Crystal record: Sr2Rh3Zn (R-3m)

Sr2Rh3Zn was built from La2Rh3Zn (R-3m; itself a constructed crystal) by replacing La by Sr.

Method
The DFT code relaxed the cell in r2SCAN, with the DFT code's soft PAW datasets, plane waves to 500 eV, Gaussian smearing of 0.1 eV. A copy was also relaxed with PBEsol.

Computing times, on virtual CPUs of a shared AMD EPYC server
Method | k-points | One run
r2SCAN | 8×8×8 | 36 s on 1 CPU
PBEsol | 8×8×8 | 27 s on 1 CPU
r2SCAN+SOC | 8×8×8 | 93 s on 1 CPU
HSEsol | 7×7×7 | 42 s on 6 CPUs
HSE06 | 7×7×7 | 45 s on 6 CPUs
PBEsol+DMFT (w2dynamics) | 8×8×8 | not given
One run is the wall time to compute the 6-atom cell from scratch, at fixed geometry with those k-points, plus any analysis of its bands, orbitals and charges, which differs between methods. DMFT's k-points and times are for primitive cells, which can have fewer atoms, and one run covers its bands and all the iterations of its loop.

The plasma energy is the unscreened one, from the bands' slopes on the Fermi surface, which was sampled on a fine grid of its own, and not on the k-mesh. It is not the plasmon's energy, which is shifted by transitions between bands. Among metals that have been measured, Drude fits to optical data mostly come within 10% of such values for simple and noble metals. They are up to about 40% lower for transition metals and their compounds, and lower still for strongly correlated ones. The mean over directions is a root mean square, and can be far from the value in any one direction: here the values in the basal plane and along c differ by a factor of up to 2.0. The resistivity is only the part that phonons cause in a perfect, ordered crystal, by the Boltzmann equation with harmonic phonons and no thermal expansion. In tests, half of 74 compounds measured 1.1 to 2 times r2SCAN's value, or 1.2 to 2.1 times PBEsol's, in part from their defects. A quarter measured more, carbides often several times as much, and a few about a third less than was computed. The mean over directions is the inverse of the mean conductivity, and is near a polycrystal's value.

Structure
The crystal is trigonal, R-3m (No. 166, hexagonal axes), with a = 5.582 Å, c = 12.722 Å. Its sites are Zn 3a (0, 0, 0); Rh 9d (0, 1/2, 1/2); Sr 6c (0, 0, 0.3749).

Properties
Formation energy (eV/atom): r2SCAN gives −0.357, PBEsol gives −0.296
Volume per atom (Å³): r2SCAN gives 19.07, PBEsol gives 18.56
Resistivity from phonons at 300 K (mean over directions), in μΩ cm: r2SCAN gives 56.8, PBEsol gives 55.1
Drude plasma energy (mean over directions), in eV: r2SCAN gives 3.09, PBEsol gives 3.02

It has no band gap in r2SCAN, and the states at the Fermi level are mainly Rh d. It has none in HSEsol or HSE06 either. Dynamical mean-field theory (PBEsol+DMFT in w2dynamics; U = 4.5 eV and J = 0.67 eV on Rh d) describes the paramagnet at 600 K. Such results depend on U and J. The paramagnet is a Fermi liquid. It has a mass enhancement of 1.2 and no large unscreened d moment.

Stability
At 0 K, r2SCAN finds no imaginary vibration in a supercell of 48 atoms.